Relaxed structures from a DFT study of these cases:
- an O vacancy with added NH near the interface of amorphous HfO2 on amorphous In2O3
- an O vacancy near the interface of amorphous HfO2 on amorphous In2O3

They can include metastable forms and reference structures, such as a clean host or a free molecule. Learned potentials proposed many of the starting structures, and made any amorphous part.

A periodic cell (HHf40In52NO157, charge +3, net moment 1 μB), relaxed in r2SCAN:
251
Lattice="11 0 0 0 11 0 0 0 26.2338" pbc="T T T"
O 10.862 9.479 0.045
Hf 7.676 8.147 0.246
Hf 5.512 5.513 0.32
O 9.476 7.116 0.266
O 5.821 9.475 0.262
O 10.945 4.564 0.469
O 3.817 6.483 0.509
In 9.797 0.224 0.642
O 1.052 0.825 0.579
O 7.714 0.866 0.745
In 1.743 5.706 0.729
O 2.703 3.695 0.992
O 2.784 9.703 1.141
In 5.72 0.35 1.404
In 0.758 2.878 1.391
In 4.289 8.3 1.438
O 3.779 1.292 1.598
O 6.449 7.203 1.652
O 8.659 9.329 1.685
O 9.901 1.973 1.889
In 10.713 8.366 1.95
In 7.936 2.866 2.051
O 5.547 4.629 2.088
O 1.517 7.331 2.142
In 2.137 0.168 2.485
O 6.104 2.033 2.643
In 4.19 3.079 2.708
O 1.045 4.818 2.897
O 8.23 4.706 3.086
O 0.194 10.222 3.104
O 5.623 10.164 3.228
O 1.38 1.978 3.283
O 4.256 7.487 3.411
In 7.479 9.17 3.355
In 6.455 5.948 3.454
In 10.149 5.338 3.595
In 2.362 6.463 3.837
O 10.016 7.454 3.751
In 10.303 1.414 3.912
O 8.268 1.972 4.084
O 3.514 4.508 4.191
O 7.153 7.565 4.524
O 2.697 10.552 4.503
In 6.358 0.944 4.556
O 4.356 1.984 4.646
O 10.448 3.432 4.74
In 1.59 3.612 4.659
In 4.25 9.039 4.854
O 7.911 10.419 4.945
In 0.817 9.592 5.059
O 2.252 8.055 5.338
In 8.292 3.604 5.443
O 6.409 5.003 5.404
O 1.314 5.583 5.594
O 10.749 0.478 5.705
O 9.242 5.488 5.684
In 8.965 7.517 5.652
In 4.809 3.693 5.815
In 3.227 0.859 6.121
O 6.711 2.396 6.2
O 5.131 10.672 6.152
O 1.865 2.564 6.458
O 10.388 8.881 6.485
O 4.645 7.878 6.617
In 9.035 10.558 6.647
In 10.788 4.917 6.992
In 2.655 6.717 7.027
In 6.038 6.306 7.119
O 7.596 7.864 7.214
O 4.199 5.159 7.267
O 9.693 3.078 7.433
In 0.359 1.573 7.535
O 4.244 2.285 7.469
O 1.914 10.853 7.587
In 6.048 1.323 7.827
In 5.784 9.295 7.818
O 7.46 10.741 8.059
O 1.579 5.007 8.162
O 10.159 6.48 8.265
O 10.184 0.065 8.402
In 2.969 3.569 8.482
O 7.321 5.127 8.576
In 0.411 9.222 8.561
O 1.794 7.682 8.676
O 4.777 10.89 8.985
In 8.342 7.106 9.055
O 5.87 7.601 9.076
In 8.726 3.454 9.307
O 1.551 2.119 9.383
In 2.719 0.278 9.539
O 6.689 2.339 9.566
In 0.7 6.057 9.721
O 9.617 8.809 9.709
O 10.418 4.393 10.014
In 8.713 10.78 9.958
In 6.056 4.428 10.116
O 4.067 4.053 10.169
O 1.377 9.971 10.459
O 9.396 1.786 10.642
In 5.688 0.758 10.793
O 6.826 9.99 10.813
In 0.387 2.905 11.055
O 7.949 7.225 11.148
In 5.83 7.96 11.076
O 3.698 0.888 11.312
O 7.825 4.222 11.284
O 1.653 4.729 11.514
O 0.496 7.153 11.492
O 5.718 5.828 11.694
O 3.704 7.444 11.847
In 9.693 8.245 11.81
In 3.647 5.254 11.885
In 1.982 8.629 11.893
O 9.134 10.297 12.06
In 8.32 2.572 12.395
O 6.739 1.202 12.514
O 1.05 1.655 12.755
In 7.651 5.788 12.75
In 3.164 2.014 12.916
O 10.242 3.681 12.874
In 0.215 5.53 12.972
O 5.957 8.682 13.047
O 4.461 3.546 13.103
In 7.296 10.27 13.163
In 10.601 0.063 13.263
O 9.452 6.782 13.404
O 0.209 9.074 13.359
O 3.121 9.171 13.628
O 9.31 1.601 14.027
O 3.833 5.843 14.068
Hf 4.485 7.779 14.082
O 7.26 3.683 14.193
O 1.486 4.133 14.291
O 6.406 6.244 14.454
O 3.727 0.918 14.596
Hf 0.158 2.723 14.603
O 8.634 9.282 14.721
Hf 5.314 4.343 14.757
O 0.718 6.559 14.794
In 2.231 10.441 14.911
O 7.008 0.418 15.101
O 0.541 0.616 15.141
Hf 10.367 8.077 15.158
Hf 2.357 5.619 15.521
Hf 8.04 2.33 15.583
O 5.674 8.531 15.63
O 9.705 3.677 15.711
O 3.549 3.908 15.949
O 1.112 8.991 15.862
Hf 5.206 0.734 15.994
O 3.279 7.423 16.09
O 5.888 2.65 16.159
O 9.026 6.523 16.174
Hf 7.027 6.899 16.382
H 5.176 8.796 16.414
Hf 8.167 10.166 16.547
O 9.228 0.913 16.629
O 0.961 2.52 16.593
O 5.628 5.374 16.658
N 3.64 10.307 16.76
O 9.87 9.101 16.962
Hf 9.309 4.829 17.323
O 1.77 5.183 17.403
O 3.592 0.474 17.475
Hf 0.152 0.857 17.457
O 7.97 3.296 17.471
Hf 2.213 8.517 17.47
O 7.307 8.506 17.509
O 6.319 10.915 17.472
Hf 2.509 3.323 17.633
Hf 6.153 4.004 17.983
O 0.638 7.427 18.128
O 7.538 5.703 18.189
O 1.149 10.261 18.227
O 4.383 3.102 18.508
O 10.604 4.486 18.752
O 8.541 10.293 18.823
O 1.639 1.7 18.877
Hf 10.155 8.716 19
O 10.156 1.557 19.082
Hf 6.543 9.748 19.122
O 3.125 9.051 19.282
Hf 1.172 5.87 19.425
O 3.103 6.358 19.536
O 5.778 7.948 19.468
Hf 2.836 0.104 19.59
O 2.129 3.954 19.633
O 8.957 7.359 19.789
O 4.937 10.787 19.907
O 6.003 4.509 19.987
Hf 0.247 2.965 20.167
Hf 7.094 6.469 20.201
Hf 8.949 0.595 20.477
Hf 4.082 3.599 20.519
O 10.462 10.005 20.495
O 7.206 1.807 20.598
O 0.396 7.527 20.613
Hf 3.997 7.671 20.598
O 3.584 1.67 20.886
O 7.191 10.258 21.047
O 0.25 4.951 21.167
O 8.394 5.163 21.196
O 9.586 2.512 21.339
O 1.896 10.72 21.322
O 5.469 6.638 21.529
Hf 5.641 0.77 21.592
Hf 7.46 3.495 21.832
O 3.196 4.69 21.933
Hf 9.822 6.568 21.876
Hf 0.825 9.089 21.891
O 1.087 2.496 21.996
O 7.798 7.593 21.981
O 5.38 2.851 22.105
O 2.728 8.028 22.116
O 9.239 0.189 22.445
O 9.971 8.54 22.714
O 4.238 10.905 22.745
Hf 2.486 1.093 22.89
Hf 8.017 9.579 22.92
Hf 1.294 4.483 23.02
O 6.459 4.784 23.168
O 0.589 6.489 23.185
Hf 10.221 1.811 23.321
Hf 6.515 6.793 23.409
O 6.746 0.325 23.503
O 8.194 2.777 23.504
Hf 4.428 4.426 23.597
O 6.143 8.831 23.626
O 0.794 0.602 23.832
O 3.012 2.836 23.829
O 9.134 6.273 23.879
O 1.136 9.023 23.93
O 10.739 3.697 24.012
O 4.582 6.445 24.004
Hf 2.62 7.306 24.113
O 2.509 5.232 24.446
Hf 5.02 10.297 24.563
Hf 10.438 7.866 24.749
O 8.544 9.026 24.834
O 3.137 0.453 24.887
O 3.511 8.925 24.97
O 9.359 1.161 25.051
Hf 7.426 1.804 25.132
In 9.385 4.79 25.377
O 6.879 6.551 25.44
O 4.991 3.897 25.484
O 5.488 1.133 25.588
O 1.214 7.261 25.641
Hf 1.773 10.141 25.618
In 3.577 2.273 25.892
O 7.84 3.595 26.197

A periodic cell (HHf40In52NO157, charge +2, net moment 2 μB), relaxed in r2SCAN:
251
Lattice="11 0 0 0 11 0 0 0 26.2338" pbc="T T T"
O 10.874 9.504 0.035
Hf 7.7 8.166 0.238
Hf 5.578 5.495 0.342
O 9.506 7.151 0.27
O 5.837 9.481 0.261
O 10.984 4.585 0.441
O 3.886 6.466 0.53
In 9.82 0.25 0.634
O 1.067 0.837 0.579
In 1.798 5.711 0.626
O 7.725 0.892 0.741
O 2.721 3.697 0.998
O 2.8 9.683 1.144
In 5.73 0.352 1.4
In 0.768 2.914 1.424
In 4.328 8.298 1.438
O 3.781 1.284 1.597
O 6.501 7.197 1.663
O 8.667 9.35 1.681
O 9.912 1.992 1.895
In 10.718 8.341 1.927
In 7.935 2.866 2.054
O 5.577 4.613 2.112
O 1.509 7.269 2.112
In 2.137 0.159 2.479
O 6.104 2.023 2.651
In 4.192 3.069 2.709
O 1.026 4.763 2.912
O 8.239 4.696 3.111
O 0.205 10.194 3.088
O 5.626 10.146 3.215
O 1.379 1.956 3.3
In 7.49 9.155 3.347
O 4.267 7.47 3.404
In 6.464 5.945 3.474
In 10.158 5.334 3.624
In 2.365 6.43 3.811
O 10.013 7.452 3.752
In 10.3 1.407 3.918
O 8.265 1.956 4.081
O 3.508 4.497 4.19
O 7.15 7.567 4.537
O 2.691 10.532 4.503
In 6.35 0.924 4.558
O 4.343 1.971 4.645
In 1.586 3.592 4.677
O 10.44 3.411 4.773
In 4.245 9.02 4.851
O 7.909 10.406 4.939
In 0.806 9.565 5.046
O 2.244 8.025 5.31
In 8.284 3.587 5.447
O 6.402 4.995 5.417
O 1.292 5.566 5.589
O 10.742 0.451 5.7
O 9.234 5.475 5.697
In 8.954 7.503 5.667
In 4.806 3.678 5.816
In 3.218 0.836 6.127
O 5.122 10.657 6.147
O 6.7 2.38 6.195
O 1.851 2.539 6.471
O 10.38 8.862 6.486
O 4.63 7.869 6.616
In 9.024 10.541 6.648
In 10.773 4.884 7.007
In 2.634 6.698 7.016
In 6.013 6.292 7.141
O 7.583 7.841 7.235
O 4.178 5.142 7.26
O 9.669 3.044 7.434
In 0.344 1.541 7.543
O 4.237 2.277 7.459
O 1.898 10.834 7.593
In 6.032 1.306 7.827
In 5.766 9.278 7.842
O 7.439 10.725 8.039
O 1.568 4.985 8.158
O 10.154 6.46 8.272
O 10.161 0.037 8.409
In 2.951 3.542 8.483
O 7.304 5.098 8.576
In 0.387 9.192 8.572
O 1.777 7.657 8.668
O 4.736 10.885 8.97
In 8.336 7.068 9.063
O 5.812 7.561 9.073
In 8.708 3.406 9.316
O 1.534 2.093 9.388
In 2.69 0.253 9.56
O 6.67 2.305 9.57
In 0.695 6.023 9.732
O 9.595 8.786 9.721
O 10.415 4.343 9.984
In 8.676 10.745 9.973
In 6.036 4.396 10.113
O 4.047 4.018 10.169
O 1.353 9.935 10.462
O 9.375 1.743 10.653
O 6.783 9.944 10.725
In 5.66 0.706 10.797
In 0.375 2.875 11.07
O 7.919 7.185 11.141
In 5.81 7.935 11.076
O 3.674 0.85 11.339
O 7.81 4.182 11.275
O 1.63 4.717 11.5
O 0.454 7.126 11.49
O 5.694 5.797 11.68
In 9.645 8.223 11.825
In 3.631 5.204 11.904
O 3.666 7.406 11.869
In 1.941 8.596 11.913
O 9.044 10.262 12.095
In 8.289 2.534 12.403
O 6.71 1.156 12.508
In 7.629 5.741 12.746
O 1.036 1.604 12.757
O 10.229 3.646 12.858
In 3.16 1.957 12.974
In 0.192 5.5 12.98
O 5.893 8.695 13.024
O 4.46 3.494 13.114
In 10.554 0.031 13.26
O 0.153 9.04 13.345
In 7.228 10.273 13.284
O 9.421 6.749 13.4
O 3.065 9.15 13.64
O 9.278 1.573 14.028
O 3.82 5.794 14.062
Hf 4.429 7.746 14.079
O 7.245 3.65 14.17
O 1.488 4.064 14.258
O 6.407 6.215 14.432
Hf 0.134 2.684 14.608
O 3.71 0.872 14.678
Hf 5.308 4.321 14.779
O 0.681 6.488 14.812
O 8.591 9.26 14.753
In 2.197 10.425 14.957
O 0.5 0.584 15.142
O 6.945 0.447 15.186
Hf 10.342 8.042 15.162
Hf 2.336 5.517 15.535
Hf 7.997 2.314 15.599
O 5.699 8.432 15.59
O 9.701 3.685 15.676
O 1.087 8.92 15.821
O 3.556 3.846 15.934
O 3.258 7.333 16.044
O 5.924 2.725 16.225
O 9.044 6.538 16.163
Hf 5.043 0.846 16.257
H 5.258 8.895 16.317
Hf 7.033 6.917 16.354
O 9.211 0.93 16.631
O 0.939 2.509 16.598
N 3.77 9.997 16.584
Hf 8.144 10.193 16.56
O 5.654 5.412 16.655
O 9.876 9.127 16.968
Hf 9.351 4.835 17.293
O 1.791 5.121 17.417
Hf 2.226 8.468 17.396
Hf 0.12 0.887 17.475
O 8.022 3.322 17.479
O 7.297 8.529 17.492
O 6.314 10.951 17.547
O 3.623 1.207 17.642
Hf 2.575 3.182 17.682
Hf 6.236 4.101 18.014
O 0.641 7.416 18.118
O 1.27 10.321 18.083
O 7.587 5.75 18.198
O 4.425 3.459 18.558
O 10.599 4.515 18.766
O 8.546 10.295 18.83
O 1.49 1.72 18.964
Hf 10.166 8.716 18.991
O 10.06 1.619 19.067
Hf 6.561 9.737 19.135
O 3.18 9.073 19.159
Hf 2.899 0.163 19.416
Hf 1.21 5.855 19.402
O 5.812 7.928 19.449
O 3.133 6.37 19.552
O 2.137 3.937 19.656
O 8.972 7.398 19.819
O 4.945 10.743 19.935
O 6.135 4.54 20.076
Hf 0.218 2.991 20.156
Hf 7.126 6.487 20.237
O 10.514 10.06 20.433
Hf 8.937 0.62 20.465
Hf 4.108 3.688 20.543
O 7.201 1.84 20.6
O 0.431 7.574 20.6
Hf 4.017 7.734 20.551
O 3.661 1.73 20.788
O 7.201 10.281 21.056
O 0.28 4.99 21.172
O 8.455 5.198 21.237
O 1.975 10.766 21.232
O 9.575 2.537 21.356
O 5.463 6.696 21.528
Hf 5.632 0.812 21.561
Hf 7.469 3.541 21.824
Hf 0.863 9.171 21.843
Hf 9.875 6.607 21.872
O 1.093 2.53 21.988
O 3.203 4.757 21.971
O 7.81 7.614 22.011
O 5.38 2.893 22.141
O 2.757 8.102 22.074
O 9.255 0.205 22.428
O 10 8.584 22.691
O 4.254 10.968 22.746
Hf 2.478 1.115 22.837
Hf 8.033 9.607 22.919
Hf 1.315 4.497 23.021
O 6.467 4.831 23.171
O 0.653 6.523 23.175
Hf 10.224 1.839 23.306
Hf 6.48 6.841 23.406
O 6.768 0.357 23.522
O 8.192 2.819 23.517
Hf 4.442 4.437 23.617
O 6.147 8.873 23.625
O 0.795 0.61 23.763
O 3.007 2.856 23.819
O 9.221 6.308 23.896
O 1.16 9.061 23.892
O 10.752 3.715 24.006
O 4.562 6.469 23.984
Hf 2.623 7.335 24.053
O 2.499 5.254 24.496
Hf 5.021 10.334 24.551
Hf 10.464 7.905 24.727
O 8.564 9.047 24.828
O 3.121 0.463 24.875
O 3.53 8.939 24.944
O 9.368 1.186 25.044
Hf 7.43 1.817 25.118
In 9.404 4.798 25.367
O 6.891 6.577 25.429
O 4.999 3.904 25.498
O 5.485 1.151 25.595
O 1.26 7.347 25.629
Hf 1.798 10.12 25.619
In 3.56 2.271 25.886
O 7.834 3.635 26.207

A periodic cell (HHf40In52NO157), relaxed in r2SCAN:
251
Lattice="11 0 0 0 11 0 0 0 26.2338" pbc="T T T"
O 7.799 3.736 0.024
O 10.896 9.502 0.034
O 9.544 7.119 0.249
Hf 7.732 8.173 0.216
Hf 5.67 5.42 0.327
O 5.897 9.484 0.258
O 0.044 4.593 0.41
In 1.868 5.71 0.548
O 3.977 6.42 0.543
In 9.877 0.265 0.638
O 1.116 0.81 0.597
O 7.76 0.906 0.793
O 2.745 3.676 1.018
O 2.865 9.633 1.187
In 5.745 0.343 1.409
In 4.418 8.255 1.435
In 0.788 2.936 1.455
O 3.789 1.258 1.617
O 6.562 7.215 1.693
O 8.712 9.334 1.671
O 9.941 2.009 1.908
In 10.741 8.304 1.913
In 7.942 2.868 2.067
O 5.614 4.592 2.129
O 1.516 7.203 2.1
In 2.158 0.136 2.491
O 6.11 2.008 2.67
In 4.202 3.056 2.707
O 1.014 4.712 2.935
O 0.238 10.151 3.081
O 8.245 4.68 3.166
O 5.647 10.109 3.205
O 1.388 1.929 3.324
In 7.519 9.117 3.323
O 4.308 7.424 3.415
In 6.449 5.951 3.492
In 10.173 5.325 3.664
In 2.384 6.394 3.796
O 10.009 7.44 3.752
In 10.309 1.402 3.927
O 8.274 1.937 4.082
O 3.51 4.484 4.187
O 2.71 10.502 4.513
In 6.359 0.895 4.56
O 4.333 1.96 4.643
O 7.153 7.566 4.56
In 1.589 3.57 4.697
O 10.44 3.391 4.805
In 4.273 8.996 4.85
O 7.94 10.383 4.908
In 0.82 9.537 5.046
O 2.258 7.992 5.287
In 8.277 3.581 5.438
O 6.397 4.995 5.43
O 1.271 5.549 5.585
O 10.754 0.424 5.694
O 9.235 5.464 5.723
In 8.951 7.489 5.684
In 4.81 3.664 5.812
In 3.227 0.813 6.133
O 5.144 10.655 6.131
O 6.695 2.372 6.18
O 1.849 2.518 6.485
O 10.389 8.839 6.48
O 4.636 7.875 6.622
In 9.031 10.521 6.635
In 10.76 4.851 7.036
In 2.623 6.68 7.006
O 4.16 5.132 7.238
In 5.997 6.283 7.165
O 7.587 7.827 7.261
O 4.24 2.272 7.448
O 9.65 3.005 7.43
In 0.338 1.511 7.548
O 1.898 10.816 7.582
In 6.028 1.287 7.813
In 5.785 9.262 7.889
O 7.446 10.728 7.998
O 1.564 4.97 8.152
O 10.164 6.455 8.279
O 10.161 0 8.406
In 2.933 3.514 8.475
O 7.296 5.067 8.57
In 0.374 9.154 8.591
O 1.776 7.635 8.655
O 4.707 10.873 8.934
In 8.342 7.032 9.076
O 5.766 7.507 9.062
In 8.684 3.362 9.317
O 1.518 2.068 9.378
In 2.672 0.228 9.561
O 6.646 2.276 9.561
In 0.705 5.997 9.748
O 9.59 8.762 9.736
O 10.411 4.301 9.931
In 8.673 10.714 9.987
O 4.021 4.03 10.14
In 6.017 4.362 10.11
O 1.345 9.904 10.458
O 9.355 1.709 10.635
O 6.756 9.884 10.554
In 5.65 0.641 10.786
In 0.352 2.851 11.07
O 7.898 7.157 11.128
In 5.79 7.906 11.069
O 3.668 0.859 11.309
O 7.793 4.132 11.261
O 1.603 4.706 11.473
O 0.437 7.115 11.488
O 5.682 5.777 11.648
O 3.649 7.404 11.835
In 3.612 5.205 11.895
In 9.61 8.197 11.851
In 1.915 8.589 11.954
O 9.007 10.241 12.125
In 8.277 2.49 12.412
O 6.72 1.087 12.472
O 1.014 1.583 12.731
In 7.604 5.692 12.735
O 10.199 3.614 12.828
In 3.144 1.955 12.964
In 0.159 5.475 12.982
O 5.866 8.729 12.985
O 4.449 3.506 13.061
O 0.094 8.988 13.346
In 10.567 10.991 13.311
O 9.387 6.685 13.371
In 7.216 10.26 13.384
O 3.038 9.157 13.639
O 9.265 1.536 14.037
O 3.785 5.785 14.023
O 7.216 3.612 14.142
Hf 4.409 7.742 14.079
O 1.449 4.048 14.224
O 6.378 6.213 14.384
Hf 0.105 2.666 14.609
O 3.775 0.989 14.654
Hf 5.266 4.277 14.774
O 0.64 6.463 14.811
O 8.568 9.225 14.803
O 0.565 0.582 15.15
In 2.366 10.455 15.099
O 6.924 0.422 15.217
Hf 10.375 8.053 15.204
Hf 2.311 5.514 15.523
Hf 7.928 2.307 15.621
O 9.664 3.7 15.638
O 5.632 8.435 15.587
O 1.104 8.902 15.807
O 3.514 3.857 15.905
O 3.259 7.268 15.994
O 5.903 2.745 16.239
O 9.028 6.569 16.151
H 4.997 8.98 16.195
Hf 6.997 6.972 16.295
Hf 4.917 0.687 16.363
O 9.206 0.948 16.628
O 0.883 2.555 16.601
O 5.658 5.449 16.601
Hf 8.145 10.208 16.597
N 3.798 9.964 16.698
O 9.887 9.154 16.998
Hf 9.344 4.859 17.257
Hf 2.39 8.555 17.325
O 1.787 5.169 17.424
Hf 0.092 0.913 17.47
O 8.029 3.344 17.473
O 7.26 8.558 17.503
O 6.425 0.076 17.618
O 3.627 1.413 17.719
Hf 2.549 3.198 17.688
Hf 6.221 4.134 17.96
O 0.704 7.46 18.141
O 1.233 10.34 18.081
O 7.577 5.786 18.159
O 4.355 3.737 18.509
O 10.577 4.562 18.767
O 8.565 10.27 18.885
O 1.428 1.723 18.959
Hf 10.261 8.741 18.995
O 10.009 1.65 19.069
Hf 6.557 9.755 19.127
Hf 2.857 0.139 19.273
O 3.019 8.956 19.315
Hf 1.212 5.895 19.377
O 5.798 7.949 19.498
O 2.064 3.938 19.656
O 3.211 6.176 19.713
O 9.053 7.386 19.811
O 4.867 10.747 19.801
O 6.178 4.569 20.029
Hf 0.18 3.025 20.146
Hf 7.162 6.499 20.182
O 10.569 10.11 20.45
Hf 8.905 0.639 20.469
Hf 4.054 3.923 20.483
O 3.681 1.861 20.612
O 7.181 1.897 20.583
O 0.486 7.607 20.639
Hf 4.018 7.689 20.577
O 7.116 10.371 21.072
O 0.256 5.038 21.186
O 2.078 10.82 21.231
Hf 5.459 0.986 21.279
O 8.431 5.239 21.274
O 9.548 2.578 21.364
O 5.508 6.607 21.529
Hf 7.442 3.58 21.83
Hf 0.919 9.228 21.829
Hf 9.882 6.66 21.851
O 1.081 2.577 21.997
O 3.132 4.8 22.043
O 7.822 7.665 21.972
O 5.315 3.032 22.053
O 2.812 8.12 22.119
O 9.229 0.235 22.425
O 10.039 8.627 22.687
O 4.431 0.196 22.766
Hf 2.461 1.151 22.829
Hf 8.024 9.635 22.928
Hf 1.276 4.539 23.041
O 0.64 6.551 23.233
Hf 10.204 1.872 23.3
O 6.498 4.802 23.268
Hf 6.528 6.827 23.37
O 8.116 2.736 23.496
Hf 4.445 4.433 23.615
O 6.12 8.845 23.579
O 0.773 0.628 23.694
O 6.979 0.183 23.912
O 3 2.861 23.854
O 9.197 6.347 23.875
O 1.211 9.09 23.883
O 10.684 3.759 23.996
O 4.586 6.454 23.968
Hf 2.679 7.348 24.053
Hf 5.084 10.351 24.541
O 2.477 5.274 24.551
Hf 10.503 7.921 24.693
O 3.11 0.41 24.845
O 8.607 9.011 24.815
O 3.603 8.919 24.964
O 9.439 1.292 25.107
Hf 7.448 1.783 25.152
In 9.403 4.872 25.41
O 6.902 6.601 25.431
O 4.976 3.89 25.504
O 5.461 1.183 25.64
O 1.335 7.445 25.652
Hf 1.859 10.035 25.665
In 3.539 2.229 25.889

A periodic cell (HHf40In52NO157, charge +4, net moment 2 μB), relaxed in r2SCAN:
251
Lattice="11 0 0 0 11 0 0 0 26.2338" pbc="T T T"
O 10.845 9.453 0.051
Hf 7.67 8.127 0.232
Hf 5.543 5.467 0.343
O 9.473 7.11 0.288
O 5.818 9.463 0.263
O 10.943 4.524 0.493
In 9.75 0.182 0.616
O 1.054 0.761 0.574
In 1.801 5.609 0.587
O 3.843 6.432 0.556
O 7.697 0.855 0.721
O 2.685 3.631 0.991
O 2.696 9.557 1.218
In 0.736 2.774 1.276
In 5.737 0.33 1.405
In 4.35 8.28 1.424
O 3.782 1.233 1.598
O 6.448 7.191 1.659
O 8.627 9.337 1.681
O 9.883 1.924 1.864
In 10.646 8.381 1.946
In 7.936 2.878 2.049
O 5.561 4.593 2.116
O 1.476 7.247 2.133
In 2.134 0.15 2.49
O 6.117 2.007 2.641
In 4.191 3.038 2.709
O 1.104 5.093 2.862
O 8.259 4.764 2.966
O 0.202 10.207 3.102
O 1.392 2.035 3.219
O 5.617 10.149 3.232
O 4.261 7.514 3.415
In 7.473 9.166 3.371
In 6.504 5.929 3.454
In 10.136 5.37 3.57
O 10.028 7.479 3.753
In 10.308 1.434 3.889
In 2.462 6.471 3.905
O 8.283 2.042 4.098
O 3.518 4.493 4.181
O 7.179 7.552 4.532
O 2.689 10.575 4.506
In 6.372 0.961 4.563
O 4.367 1.989 4.646
O 10.495 3.479 4.608
In 1.604 3.632 4.653
In 4.261 9.072 4.859
O 7.931 10.458 4.916
In 0.819 9.611 5.072
O 2.264 8.073 5.347
O 6.448 4.989 5.402
In 8.33 3.596 5.524
O 1.352 5.581 5.613
O 10.743 0.505 5.684
O 9.284 5.484 5.673
In 8.986 7.515 5.672
In 4.832 3.695 5.818
In 3.231 0.871 6.128
O 6.718 2.389 6.216
O 5.136 10.682 6.15
O 1.856 2.573 6.44
O 10.388 8.901 6.483
O 4.658 7.887 6.613
In 9.031 10.575 6.641
In 10.822 4.953 7.026
In 6.057 6.313 7.115
In 2.687 6.741 7.061
O 7.608 7.866 7.217
O 4.225 5.168 7.255
O 9.688 3.104 7.373
In 0.369 1.574 7.532
O 4.241 2.297 7.463
O 1.91 10.861 7.576
In 6.039 1.323 7.839
In 5.785 9.299 7.833
O 7.457 10.743 8.05
O 1.618 5.04 8.176
O 10.182 6.524 8.269
O 10.178 0.081 8.391
In 2.98 3.577 8.493
O 7.338 5.129 8.567
In 0.4 9.224 8.572
O 1.807 7.706 8.692
O 4.769 10.896 8.981
In 8.35 7.114 9.065
O 5.876 7.596 9.076
In 8.722 3.448 9.291
O 1.555 2.126 9.37
In 2.712 0.279 9.54
O 6.689 2.348 9.566
In 0.72 6.067 9.741
O 9.61 8.826 9.714
O 10.449 4.367 9.921
In 8.707 10.79 9.959
In 6.068 4.445 10.119
O 4.078 4.067 10.169
O 1.366 9.982 10.461
O 9.391 1.796 10.628
In 5.682 0.764 10.8
O 6.818 9.997 10.801
In 0.385 2.916 11.048
In 5.829 7.964 11.079
O 7.95 7.232 11.152
O 3.692 0.9 11.307
O 7.845 4.238 11.272
O 1.645 4.749 11.5
O 0.487 7.165 11.498
O 5.722 5.834 11.7
O 3.702 7.45 11.841
In 9.687 8.26 11.82
In 3.647 5.262 11.888
In 1.981 8.638 11.894
O 9.125 10.311 12.062
In 8.318 2.584 12.388
O 6.739 1.211 12.511
O 1.047 1.667 12.749
In 7.652 5.793 12.758
In 3.16 2.02 12.917
O 10.243 3.695 12.853
In 0.215 5.544 12.985
O 5.955 8.693 13.046
O 4.454 3.556 13.103
In 7.292 10.28 13.169
In 10.599 0.074 13.26
O 9.449 6.791 13.411
O 0.203 9.085 13.359
O 3.118 9.174 13.628
O 9.309 1.617 14.021
O 3.828 5.852 14.07
Hf 4.486 7.787 14.084
O 7.256 3.694 14.187
O 1.482 4.148 14.286
O 6.4 6.254 14.457
O 3.727 0.922 14.593
Hf 0.155 2.735 14.599
O 8.628 9.289 14.724
Hf 5.309 4.351 14.758
O 0.714 6.569 14.806
In 2.227 10.449 14.906
O 7.005 0.427 15.101
O 0.541 0.63 15.137
Hf 10.358 8.086 15.16
Hf 2.356 5.628 15.526
Hf 8.037 2.339 15.578
O 5.672 8.539 15.633
O 9.701 3.688 15.705
O 1.101 9.007 15.861
Hf 5.202 0.742 15.994
O 3.542 3.913 15.951
O 3.274 7.433 16.091
O 5.885 2.659 16.158
O 9.02 6.529 16.18
Hf 7.02 6.904 16.385
H 5.171 8.806 16.414
Hf 8.161 10.173 16.548
O 9.224 0.918 16.626
O 0.953 2.532 16.593
O 5.625 5.377 16.662
N 3.634 10.317 16.76
O 9.864 9.107 16.968
Hf 9.307 4.833 17.323
O 1.772 5.192 17.413
O 3.586 0.485 17.473
Hf 0.146 0.864 17.452
O 7.968 3.302 17.468
Hf 2.203 8.528 17.461
O 7.304 8.509 17.515
O 6.313 10.918 17.472
Hf 2.504 3.329 17.634
Hf 6.15 4.006 17.984
O 0.638 7.434 18.138
O 7.535 5.704 18.196
O 1.145 10.27 18.229
O 4.376 3.111 18.515
O 10.601 4.489 18.759
O 8.533 10.295 18.828
O 1.63 1.706 18.878
Hf 10.147 8.717 19
O 10.149 1.555 19.083
Hf 6.536 9.748 19.119
O 3.118 9.047 19.277
Hf 1.169 5.872 19.431
O 5.778 7.945 19.473
Hf 2.827 0.106 19.582
O 2.12 3.953 19.644
O 3.106 6.337 19.567
O 8.96 7.353 19.804
O 4.926 10.784 19.907
O 6.004 4.503 19.997
Hf 0.239 2.964 20.163
Hf 7.092 6.464 20.198
Hf 8.94 0.593 20.476
Hf 4.069 3.608 20.522
O 10.454 10.001 20.5
O 7.195 1.803 20.605
O 0.395 7.524 20.627
Hf 3.994 7.678 20.593
O 3.581 1.673 20.886
O 7.177 10.251 21.052
O 0.241 4.949 21.182
O 8.386 5.162 21.209
O 9.579 2.508 21.34
O 1.892 10.719 21.318
O 5.463 6.632 21.528
Hf 5.625 0.77 21.584
Hf 7.449 3.494 21.83
Hf 9.82 6.564 21.874
Hf 0.816 9.095 21.89
O 1.08 2.495 22.003
O 3.181 4.679 21.968
O 7.794 7.584 21.997
O 5.369 2.852 22.115
O 2.729 8.041 22.117
O 9.226 0.181 22.446
O 9.969 8.531 22.723
O 4.229 10.902 22.75
Hf 2.468 1.078 22.891
Hf 8.011 9.569 22.917
Hf 1.285 4.471 23.026
O 6.451 4.773 23.187
O 0.607 6.484 23.199
Hf 10.214 1.803 23.31
Hf 6.483 6.787 23.398
O 6.739 0.317 23.513
O 8.19 2.78 23.504
Hf 4.429 4.397 23.608
O 6.136 8.821 23.635
O 0.776 0.585 23.814
O 3.011 2.809 23.847
O 9.162 6.259 23.899
O 1.134 9.008 23.935
O 10.744 3.68 24.035
O 4.55 6.425 23.988
Hf 2.614 7.294 24.09
O 2.478 5.211 24.505
Hf 5.01 10.288 24.554
Hf 10.436 7.845 24.747
O 8.545 9.017 24.839
O 3.114 0.401 24.906
O 3.514 8.888 24.996
O 9.353 1.168 25.05
Hf 7.412 1.794 25.113
In 9.378 4.759 25.38
O 6.862 6.542 25.436
O 4.98 3.875 25.502
O 5.474 1.116 25.584
Hf 1.776 10.067 25.641
O 1.229 7.274 25.665
In 3.586 2.227 25.887
O 7.811 3.597 26.196
